Relaxed crystal structures

AgSn4As3 (P-43m), relaxed in r2SCAN+rVV10:
{"group": "P-43m", "cell": {"a": 6.224}, "sites": [["Ag", "1a", 0, 0, 0], ["As", "3c", 0, 0.5, 0.5], ["Sn", "4e", 0.2394, 0.2394, 0.2394]]}

InSn2As (R3m), relaxed in r2SCAN+rVV10:
{"group": "R3m", "cell": {"a": 4.472, "c": 21.906}, "sites": [["In", "3a", 0, 0, 0], ["Sn", "3a", 0, 0, 0.1287], ["Sn", "3a", 0, 0, 0.5083], ["As", "3a", 0, 0, 0.6286]]}

InSnAs (P-3m1), relaxed in r2SCAN+rVV10:
{"group": "P-3m1", "cell": {"a": 4.432, "c": 10.857}, "sites": [["Sn", "2d", "1/3", "2/3", 0.0468], ["As", "2d", "1/3", "2/3", 0.2874], ["In", "2c", 0, 0, 0.3704]]}

In3Sn2As3 (R3m), relaxed in r2SCAN+rVV10:
{"group": "R3m", "cell": {"a": 4.387, "c": 42.982}, "sites": [["In", "3a", 0, 0, 0], ["In", "3a", 0, 0, 0.5047], ["In", "3a", 0, 0, 0.2522], ["Sn", "3a", 0, 0, 0.0656], ["Sn", "3a", 0, 0, 0.7571], ["As", "3a", 0, 0, 0.8184], ["As", "3a", 0, 0, 0.5658], ["As", "3a", 0, 0, 0.3133]]}
